Relaxed structures from a DFT study of AlMe3 adsorbed on dried amorphous SiO2, with strained, exposed Si and 1.4 free OH per nm²

They can include metastable forms and reference structures, such as a clean host or a free molecule. Learned potentials proposed many of the starting structures, and made any amorphous part.

A slab (AlC3H17O58Si29), relaxed in r2SCAN+rVV10 with the first 34 atoms held:
108
Lattice="12.0481 0 0 -0.1842 12.0409 0 0 0 31" pbc="T T F"
H 6.495 8.504 5
H 1.397 2.37 5.221
H 5.891 4.253 5.189
H 11.44 11.547 5.236
O 0.269 11.591 5.618
O 0.771 2.226 5.933
O 8.161 3.645 6.092
H 10.633 4.226 6.212
Si 6.606 3.958 6.436
Si 6.571 8.685 6.449
Si 0.771 0.764 6.654
O 7.192 10.182 6.744
H 2.94 4.14 6.884
Si 9.444 3.98 7.027
O 5.941 2.668 7.147
O 7.549 7.546 7.092
O 5.076 8.57 7.086
O 2.237 0.405 7.21
O 6.488 5.182 7.481
O 9.145 0.083 7.704
O 11.695 0.874 7.784
O 9.067 5.368 7.81
O 3.884 10.753 7.875
O 9.703 2.679 7.951
Si 7.654 6.183 7.968
Si 7.948 10.878 8
Si 3.326 0.06 8.346
Si 10.2 1.178 8.301
Si 4.285 9.267 8.312
O 8.806 9.659 8.647
O 2.967 8.441 8.835
O 6.863 11.426 9.101
O 5.329 9.28 9.562
O 2.308 11.819 9.685
Si 2.917 4.272 8.357
O 2.989 5.869 8.504
Si 5.326 2.524 8.642
O 4.486 1.143 8.652
O 4.282 3.692 8.996
O 1.682 3.607 9.214
O 7.379 6.443 9.534
Si 2.871 7.029 9.592
O 6.532 2.71 9.707
O 10.363 1.059 9.886
Si 9.196 9.542 10.244
O 1.438 6.809 10.317
O 4.157 7.064 10.597
O 9.076 3.224 10.676
O 9.059 8.019 10.744
O 10.64 10.123 10.675
Si 7.085 11.596 10.674
Si 1.312 3.272 10.778
Si 7.593 2.574 10.91
Si 5.065 8.384 10.93
O 7.942 0.985 10.979
Si 10.353 2.245 10.986
O 11.753 3.056 10.95
Si 7.781 7.047 10.974
O 8.109 10.417 11.055
Si 2.064 0.269 11.18
O 2.089 1.91 11.243
O 6.49 7.893 11.521
O 0.353 11.881 11.533
O 5.799 11.634 11.647
O 1.742 4.583 11.675
Si 1.24 6.143 11.784
O 8.179 5.92 12.042
O 4.243 9.278 11.985
Si 11.417 10.677 11.993
O 7.029 3.037 12.334
O 2.871 11.597 12.259
O 10.079 1.488 12.385
O 11.779 6.144 12.374
O 0.312 9.469 12.509
O 2.018 7.235 12.733
Si 3.629 10.361 13.015
O 10.332 11.204 13.147
Si 9.339 0.32 13.26
O 7.752 11.484 13.346
Si 6.126 11.893 13.255
Si 1.275 8.529 13.428
Si 8.475 5.581 13.614
O 6.323 1.33 13.857
Si 7.489 2.666 13.905
O 8.607 4 13.91
O 2.503 9.525 13.901
O 4.897 10.98 13.883
Si 11.438 6.411 13.965
O 9.825 6.397 14.064
H 6.849 6.971 14.288
O 8.838 1.478 14.431
O 0.181 7.791 14.417
O 7.222 6.116 14.511
O 0.019 5.25 14.911
H 11.575 4.427 14.967
H 5.882 3.65 15.248
C 6.782 3.139 15.62
Al 8.505 1.619 16.221
H 6.325 2.359 16.245
H 7.303 3.899 16.201
H 6.602 11.762 16.423
H 9.859 3.751 16.579
H 8.203 11.215 16.893
C 7.693 0.02 16.956
H 10.765 2.343 17.134
C 9.768 2.796 17.102
H 7.434 0.132 18.011
H 9.493 3.013 18.136

A slab (AlC3H17O58Si29), relaxed in r2SCAN+rVV10 with the first 34 atoms held:
108
Lattice="12.0481 0 0 -0.1842 12.0409 0 0 0 31" pbc="T T F"
H 6.495 8.504 5
H 1.397 2.37 5.221
H 5.891 4.253 5.189
H 11.44 11.547 5.236
O 0.269 11.591 5.618
O 0.771 2.226 5.933
O 8.161 3.645 6.092
H 10.633 4.226 6.212
Si 6.606 3.958 6.436
Si 6.571 8.685 6.449
Si 0.771 0.764 6.654
O 7.192 10.182 6.744
H 2.94 4.14 6.884
Si 9.444 3.98 7.027
O 5.941 2.668 7.147
O 7.549 7.546 7.092
O 5.076 8.57 7.086
O 2.237 0.405 7.21
O 6.488 5.182 7.481
O 9.145 0.083 7.704
O 11.695 0.874 7.784
O 9.067 5.368 7.81
O 3.884 10.753 7.875
O 9.703 2.679 7.951
Si 7.654 6.183 7.968
Si 7.948 10.878 8
Si 3.326 0.06 8.346
Si 10.2 1.178 8.301
Si 4.285 9.267 8.312
O 8.806 9.659 8.647
O 2.967 8.441 8.835
O 6.863 11.426 9.101
O 5.329 9.28 9.562
O 2.308 11.819 9.685
Si 2.977 4.294 8.356
O 3.064 5.887 8.525
Si 5.34 2.507 8.635
O 4.485 1.142 8.651
O 4.335 3.7 9.003
O 1.745 3.638 9.204
O 6.594 2.647 9.648
O 7.392 6.404 9.553
Si 2.862 7.042 9.607
O 10.464 1.074 9.869
O 1.41 6.8 10.288
Si 9.113 9.532 10.275
O 9.173 3.244 10.545
O 4.101 7.126 10.664
O 10.528 10.17 10.719
Si 7.07 11.624 10.681
Si 7.736 2.517 10.758
Si 1.374 3.322 10.765
O 9.016 8 10.785
O 8.117 0.938 10.857
Si 10.46 2.294 10.923
O 11.813 3.155 10.882
Si 7.737 7.019 11.006
Si 5.047 8.425 10.959
O 7.956 10.338 11.083
Si 2.035 0.294 11.164
O 2.094 1.932 11.227
O 6.455 7.873 11.531
O 0.318 11.909 11.5
O 5.794 11.925 11.643
O 1.783 4.625 11.676
Si 1.222 6.166 11.775
O 4.314 9.393 12.015
Si 11.342 10.755 12.006
O 8.075 5.908 12.145
O 7.23 2.973 12.197
O 10.214 1.588 12.336
O 2.834 11.643 12.252
O 11.757 6.107 12.372
O 0.214 9.541 12.552
O 1.949 7.313 12.694
H 4.725 5.632 12.858
Si 3.61 10.441 13.031
O 10.258 11.319 13.139
Si 9.334 0.51 13.226
Si 6.26 0.076 13.279
O 7.696 11.706 13.314
Si 1.206 8.586 13.42
H 4.906 4.089 13.69
Si 8.315 5.646 13.733
Si 7.54 2.63 13.755
C 4.594 5.131 13.824
O 2.456 9.581 13.863
O 4.854 11.179 13.865
O 6.262 1.571 13.989
H 3.511 5.087 13.994
Si 11.432 6.361 13.966
O 9.808 6.174 14.11
O 8.825 1.73 14.248
O 7.903 4.155 14.269
O 0.099 7.794 14.379
O 7.259 6.572 14.614
H 7.325 7.532 14.573
H 5.091 8.546 14.688
O 0.107 5.27 14.917
H 11.75 4.409 15.029
Al 5.426 6.068 15.348
C 4.941 7.965 15.607
H 3.893 8.113 15.883
H 5.532 8.453 16.39
H 6.167 3.975 16.71
C 5.855 4.999 16.941
H 6.649 5.446 17.548
H 4.982 4.911 17.597

A slab (AlC3H17O58Si29), relaxed in r2SCAN+rVV10 with the first 34 atoms held:
108
Lattice="12.0481 0 0 -0.1842 12.0409 0 0 0 31" pbc="T T F"
H 6.495 8.504 5
H 1.397 2.37 5.221
H 5.891 4.253 5.189
H 11.44 11.547 5.236
O 0.269 11.591 5.618
O 0.771 2.226 5.933
O 8.161 3.645 6.092
H 10.633 4.226 6.212
Si 6.606 3.958 6.436
Si 6.571 8.685 6.449
Si 0.771 0.764 6.654
O 7.192 10.182 6.744
H 2.94 4.14 6.884
Si 9.444 3.98 7.027
O 5.941 2.668 7.147
O 7.549 7.546 7.092
O 5.076 8.57 7.086
O 2.237 0.405 7.21
O 6.488 5.182 7.481
O 9.145 0.083 7.704
O 11.695 0.874 7.784
O 9.067 5.368 7.81
O 3.884 10.753 7.875
O 9.703 2.679 7.951
Si 7.654 6.183 7.968
Si 7.948 10.878 8
Si 3.326 0.06 8.346
Si 10.2 1.178 8.301
Si 4.285 9.267 8.312
O 8.806 9.659 8.647
O 2.967 8.441 8.835
O 6.863 11.426 9.101
O 5.329 9.28 9.562
O 2.308 11.819 9.685
Si 2.934 4.262 8.381
Si 5.341 2.51 8.622
O 3.026 5.857 8.576
O 4.499 1.133 8.66
O 4.299 3.666 9.021
O 1.692 3.59 9.234
O 6.686 2.715 9.491
O 7.391 6.453 9.535
Si 2.882 7.044 9.635
O 10.35 0.993 9.883
Si 9.228 9.569 10.241
O 1.472 6.775 10.394
O 10.75 10.016 10.512
Si 7.671 2.641 10.746
O 4.131 7.141 10.679
Si 7.136 11.66 10.687
Si 1.318 3.2 10.788
O 9.208 3.182 10.79
O 9.048 8.054 10.775
O 7.955 1.07 10.956
O 11.79 2.898 11.01
Si 7.753 7.101 10.965
Si 5.072 8.45 10.957
Si 10.395 2.069 11.087
O 8.209 10.521 11.089
Si 2.078 0.249 11.175
O 2.14 1.878 11.253
O 6.504 7.981 11.497
O 0.392 11.784 11.475
O 1.715 4.497 11.714
O 5.86 11.774 11.693
Si 1.236 6.044 11.82
Si 11.684 10.38 11.792
O 6.873 3.334 11.947
O 0.82 9.227 11.913
O 4.353 9.396 12.033
O 8.045 5.983 12.081
O 11.734 6.088 12.338
O 2.889 11.639 12.274
O 10.194 1.209 12.454
O 2.031 7.011 12.892
Si 3.678 10.453 13.041
Si 1.424 8.485 13.214
O 10.883 10.392 13.17
Si 6.223 0.181 13.287
Si 7.122 3.033 13.514
O 7.643 11.962 13.599
Si 9.174 0.915 13.714
O 6.032 1.773 13.746
Si 8.082 5.917 13.703
O 2.557 9.493 13.842
O 8.541 2.405 13.924
Si 11.289 6.462 13.86
O 4.857 11.238 13.916
O 9.699 6.193 14.049
O -0.037 8.031 14.082
O 7.304 4.533 14.16
O 7.235 7.057 14.456
H 7.699 7.836 14.779
Al 11.098 9.655 14.758
H 8.577 9.397 14.94
H 11.203 0.433 15.013
O 0.035 5.622 14.991
C 10.138 0.508 15.222
H 11.687 4.804 15.297
H 1.051 11.194 15.439
C 9.41 9.091 15.586
H 9.613 11.635 15.704
H 9.345 8.022 15.8
H 9.991 1.318 15.94
C 0.441 10.42 15.912
H 1.137 9.671 16.299
H 9.258 9.593 16.546
H -0.035 10.882 16.784

A slab (AlC3H17O58Si29), relaxed in r2SCAN+rVV10 with the first 34 atoms held:
108
Lattice="12.0481 0 0 -0.1842 12.0409 0 0 0 31" pbc="T T F"
H 6.495 8.504 5
H 1.397 2.37 5.221
H 5.891 4.253 5.189
H 11.44 11.547 5.236
O 0.269 11.591 5.618
O 0.771 2.226 5.933
O 8.161 3.645 6.092
H 10.633 4.226 6.212
Si 6.606 3.958 6.436
Si 6.571 8.685 6.449
Si 0.771 0.764 6.654
O 7.192 10.182 6.744
H 2.94 4.14 6.884
Si 9.444 3.98 7.027
O 5.941 2.668 7.147
O 7.549 7.546 7.092
O 5.076 8.57 7.086
O 2.237 0.405 7.21
O 6.488 5.182 7.481
O 9.145 0.083 7.704
O 11.695 0.874 7.784
O 9.067 5.368 7.81
O 3.884 10.753 7.875
O 9.703 2.679 7.951
Si 7.654 6.183 7.968
Si 7.948 10.878 8
Si 3.326 0.06 8.346
Si 10.2 1.178 8.301
Si 4.285 9.267 8.312
O 8.806 9.659 8.647
O 2.967 8.441 8.835
O 6.863 11.426 9.101
O 5.329 9.28 9.562
O 2.308 11.819 9.685
Si 3.119 4.314 8.323
O 3.18 5.905 8.479
Si 5.38 2.478 8.632
O 4.464 1.157 8.659
O 4.463 3.735 9.016
O 1.91 3.606 9.122
O 6.693 2.507 9.553
O 7.346 6.364 9.552
Si 2.877 7.026 9.572
O 10.447 1.143 9.89
O 1.393 6.734 10.159
Si 9.054 9.463 10.267
O 11.799 3.403 10.379
O 9.126 3.249 10.645
Si 1.357 3.356 10.617
O 4.068 7.119 10.674
O 8.961 7.926 10.737
O 10.478 10.089 10.697
Si 7.071 11.585 10.717
Si 7.728 2.421 10.76
Si 10.555 2.483 10.792
O 8.157 0.87 10.937
Si 7.682 6.952 11.024
Si 5.012 8.425 10.964
Si 1.94 0.288 11.116
O 7.94 10.286 11.115
O 1.908 1.926 11.188
O 0.231 11.855 11.373
O 6.411 7.845 11.531
O 1.75 4.602 11.608
Si 1.144 6.13 11.647
O 5.824 11.806 11.734
Si 11.289 10.724 11.929
O 4.217 9.383 11.997
O 6.997 2.881 12.095
O 8.011 5.834 12.155
O 11.666 6.055 12.2
O 2.643 11.589 12.241
O 10.887 2.061 12.309
O 1.836 7.29 12.573
O 0.084 9.532 12.604
Si 3.421 10.38 13.008
O 10.24 11.522 13.017
H 9.847 8.45 13.076
H 8.119 8.401 13.361
Si 1.071 8.49 13.383
Si 5.922 11.868 13.414
Si 10.377 1.124 13.508
Si 7.481 2.432 13.578
Si 8.261 5.451 13.74
O 8.828 1.513 13.754
Si 11.399 6.161 13.828
C 9.072 8.724 13.788
O 2.317 9.471 13.848
O 7.188 11.031 13.846
O 4.524 11.167 13.914
O 6.283 1.383 13.988
O 9.841 5.772 14.058
O 7.898 3.897 14.17
Al 8.805 10.581 14.25
O -0.003 7.623 14.298
H 0.463 1.644 14.529
H 0.021 4.17 14.594
O 0.273 5.095 14.634
O 7.272 6.274 14.716
H 7.322 7.231 14.68
H 9.272 8.164 14.704
C 11.516 1.411 14.92
H 11.167 2.261 15.513
H 11.602 0.565 15.596
C 9.293 11.162 16.05
H 9.341 0.174 16.3
H 10.293 10.859 16.371
H 8.592 10.612 16.693

A slab (AlC3H17O58Si29), relaxed in r2SCAN+rVV10 with the first 34 atoms held:
108
Lattice="12.0481 0 0 -0.1842 12.0409 0 0 0 31" pbc="T T F"
H 6.495 8.504 5
H 1.397 2.37 5.221
H 5.891 4.253 5.189
H 11.44 11.547 5.236
O 0.269 11.591 5.618
O 0.771 2.226 5.933
O 8.161 3.645 6.092
H 10.633 4.226 6.212
Si 6.606 3.958 6.436
Si 6.571 8.685 6.449
Si 0.771 0.764 6.654
O 7.192 10.182 6.744
H 2.94 4.14 6.884
Si 9.444 3.98 7.027
O 5.941 2.668 7.147
O 7.549 7.546 7.092
O 5.076 8.57 7.086
O 2.237 0.405 7.21
O 6.488 5.182 7.481
O 9.145 0.083 7.704
O 11.695 0.874 7.784
O 9.067 5.368 7.81
O 3.884 10.753 7.875
O 9.703 2.679 7.951
Si 7.654 6.183 7.968
Si 7.948 10.878 8
Si 3.326 0.06 8.346
Si 10.2 1.178 8.301
Si 4.285 9.267 8.312
O 8.806 9.659 8.647
O 2.967 8.441 8.835
O 6.863 11.426 9.101
O 5.329 9.28 9.562
O 2.308 11.819 9.685
Si 3.104 4.314 8.325
O 3.18 5.905 8.485
Si 5.375 2.482 8.63
O 4.47 1.152 8.661
O 4.444 3.727 9.017
O 1.885 3.619 9.121
O 6.69 2.54 9.547
O 7.336 6.4 9.542
Si 2.873 7.028 9.575
O 10.437 1.15 9.894
O 1.388 6.735 10.16
Si 9.068 9.461 10.264
O 11.788 3.392 10.416
Si 1.348 3.356 10.621
O 10.511 10.058 10.626
O 9.12 3.247 10.683
O 4.06 7.129 10.682
Si 7.085 11.576 10.724
Si 7.715 2.43 10.76
Si 10.546 2.467 10.832
O 8.954 7.937 10.793
O 8.14 0.879 10.915
Si 7.662 6.97 11.019
Si 4.998 8.439 10.97
Si 1.927 0.296 11.098
O 7.965 10.29 11.12
O 1.916 1.932 11.185
O 0.229 11.846 11.281
O 1.746 4.601 11.611
Si 1.135 6.124 11.644
O 6.396 7.861 11.55
O 5.868 11.762 11.792
Si 11.299 10.716 11.866
O 4.199 9.398 12.003
O 6.954 2.86 12.094
O 7.968 5.813 12.114
O 11.65 6.05 12.184
O 2.602 11.589 12.236
O 10.865 2.051 12.358
O 0.095 9.506 12.526
O 1.83 7.268 12.582
O 10.3 11.491 12.916
Si 3.369 10.383 13.003
Si 1.049 8.485 13.351
Si 10.318 0.999 13.461
Si 5.857 11.852 13.462
Si 7.465 2.402 13.563
O 8.761 1.417 13.698
Si 8.224 5.443 13.695
Si 11.352 6.188 13.802
O 2.283 9.463 13.845
O 4.428 11.201 13.927
O 6.256 1.37 14.011
O 9.771 5.886 14.011
H 9.2 8.689 14.016
O 7.006 10.916 14.039
O 7.931 3.874 14.142
O -0.036 7.636 14.271
H 7.044 7.199 14.387
H -0.056 4.169 14.511
O 0.166 5.094 14.638
O 7.199 6.282 14.626
H 0.3 1.12 14.814
C 11.276 1.177 15.02
C 9.212 9.034 15.055
H 10.258 9.198 15.321
Al 8.161 10.639 15.258
H 11.065 2.13 15.511
H 11.037 0.389 15.737
H 8.869 8.207 15.684
H 8.433 0.848 16.5
C 8.192 11.837 16.789
H 7.261 11.725 17.355
H 9.012 11.633 17.481
